Relaxed structures: I41/amd Sn(110) on Cmcm YGe(010)

4 cells of Sn(110) on 3 of YGe(010), with [1-1-1] along [100]; the film is strained by −0.4% and −3.5% in the plane and +1.7% along its normal. The learned potential PET-MAD placed the film on the substrate, for up to three pairs of terminations. DFT then relaxed up to 6 Å on each side of the interface, with the rest of the substrate held and the rest of the film rigid, and the same atoms of each slab alone.

The interface (Ge18Sn24Y18), relaxed in r2SCAN+rVV10:
60
Lattice="0 4.2763 0 -11.8267 0 0 0 0 40.32" pbc="T T F"
Y -10.849 0.006 6.862
Y -6.907 0.006 6.862
Y -2.965 0.006 6.862
Ge -8.877 2.143 7.3
Ge -4.935 2.143 7.3
Ge -0.993 2.143 7.3
Ge -10.846 2.14 9.153
Ge -6.904 2.14 9.153
Ge -2.961 2.14 9.153
Y -8.873 0.001 9.738
Y -4.931 0.001 9.738
Y -0.989 0.001 9.738
Y -10.841 2.138 12.115
Y -6.899 2.138 12.115
Y -2.957 2.138 12.115
Ge -8.87 0 12.689
Ge -4.928 0 12.689
Ge -0.986 0 12.689
Ge -10.841 0 14.498
Ge -6.899 0 14.498
Ge -2.957 0 14.498
Y -8.87 2.138 15.073
Y -4.928 2.138 15.073
Y -0.986 2.138 15.073
Y -6.906 0 17.458
Y -10.837 4.274 17.504
Y -2.941 4.273 17.456
Ge -4.923 2.137 18.007
Ge -8.877 2.146 18.056
Ge -0.97 2.126 18.053
Ge -10.837 2.135 19.846
Ge -6.869 2.143 19.776
Ge -2.973 2.129 19.774
Y -4.92 0 20.417
Y -8.793 0.032 20.598
Y -1.048 4.237 20.592
Sn -0.472 1.776 23.046
Sn -9.37 2.458 23.026
Sn -3.309 0.403 23.073
Sn -6.514 3.801 23.073
Sn -9.316 0.419 25.08
Sn -6.341 1.648 25.062
Sn -3.408 2.565 25.06
Sn -0.421 3.811 25.104
Sn -1.938 1.065 27.191
Sn -10.801 2.104 27.207
Sn -7.848 3.134 27.187
Sn -4.891 4.238 27.209
Sn -7.843 1.033 29.275
Sn -4.886 2.102 29.275
Sn -1.929 3.171 29.275
Sn -10.799 4.24 29.275
Sn -3.417 0.492 31.405
Sn -0.46 1.561 31.405
Sn -9.33 2.63 31.405
Sn -6.373 3.7 31.405
Sn -9.321 0.492 33.463
Sn -6.364 1.561 33.463
Sn -3.407 2.63 33.463
Sn -0.451 3.699 33.463

The strained slab of I41/amd Sn(110) alone (Sn24), relaxed in r2SCAN+rVV10:
24
Lattice="0 4.2763 0 -11.8267 0 0 0 0 24" pbc="T T F"
Sn -3.962 0.646 6.807
Sn -1.005 1.716 6.807
Sn -9.875 2.785 6.807
Sn -6.918 3.853 6.808
Sn -9.153 0.721 8.787
Sn -6.196 1.79 8.787
Sn -3.24 2.859 8.786
Sn -0.283 3.929 8.786
Sn -2.228 0.98 10.92
Sn -11.098 2.05 10.92
Sn -8.142 3.119 10.92
Sn -5.185 4.188 10.92
Sn -7.791 1.019 13.03
Sn -4.835 2.088 13.03
Sn -1.878 3.157 13.03
Sn -10.748 4.226 13.03
Sn -3.365 0.478 15.16
Sn -0.409 1.547 15.16
Sn -9.279 2.616 15.16
Sn -6.322 3.685 15.16
Sn -9.27 0.478 17.218
Sn -6.313 1.547 17.218
Sn -3.356 2.616 17.218
Sn -0.399 3.685 17.218

The interface (Ge18Sn24Y18), relaxed in r2SCAN+rVV10:
60
Lattice="0 4.2763 0 -11.8267 0 0 0 0 40.32" pbc="T T F"
Ge -10.847 4.275 6.822
Ge -6.905 4.275 6.822
Ge -2.963 4.275 6.822
Y -8.877 2.137 7.051
Y -4.934 2.137 7.051
Y -0.992 2.137 7.051
Y -10.842 4.274 9.642
Y -6.9 4.274 9.642
Y -2.958 4.274 9.642
Ge -8.871 2.138 10.261
Ge -4.928 2.138 10.261
Ge -0.986 2.138 10.261
Ge -10.841 2.138 12.032
Ge -6.899 2.138 12.032
Ge -2.957 2.138 12.032
Y -8.87 0 12.607
Y -4.928 0 12.607
Y -0.986 0 12.607
Y -10.841 2.138 14.991
Y -6.899 2.138 14.991
Y -2.957 2.138 14.991
Ge -8.87 0 15.566
Ge -4.928 0 15.566
Ge -0.986 0 15.566
Ge -10.853 0.002 17.371
Ge -6.893 4.268 17.359
Ge -2.96 4.271 17.384
Y -8.882 2.137 17.941
Y -1.001 2.142 17.935
Y -4.916 2.123 17.956
Y -10.85 0.022 20.418
Y -6.91 4.243 20.379
Y -2.978 4.266 20.455
Ge -8.859 2.121 20.785
Ge -4.954 2.137 20.829
Ge -0.987 2.139 20.774
Sn -2.907 2.088 22.902
Sn -8.81 4.177 22.94
Sn -5.855 0.866 23.173
Sn -11.629 2.957 23.171
Sn -3.186 4.181 24.944
Sn -9.06 1.969 25.125
Sn -0.291 0.862 25.19
Sn -6.104 2.913 25.241
Sn -7.388 0.503 27.207
Sn -4.375 1.579 27.233
Sn -1.516 2.628 27.226
Sn -10.335 3.723 27.166
Sn -1.542 0.496 29.29
Sn -10.412 1.565 29.29
Sn -7.456 2.635 29.29
Sn -4.499 3.704 29.29
Sn -5.986 1.025 31.42
Sn -3.03 2.094 31.42
Sn -0.073 3.163 31.42
Sn -8.943 4.232 31.42
Sn -0.064 1.025 33.478
Sn -8.934 2.094 33.478
Sn -5.977 3.163 33.478
Sn -3.02 4.232 33.478
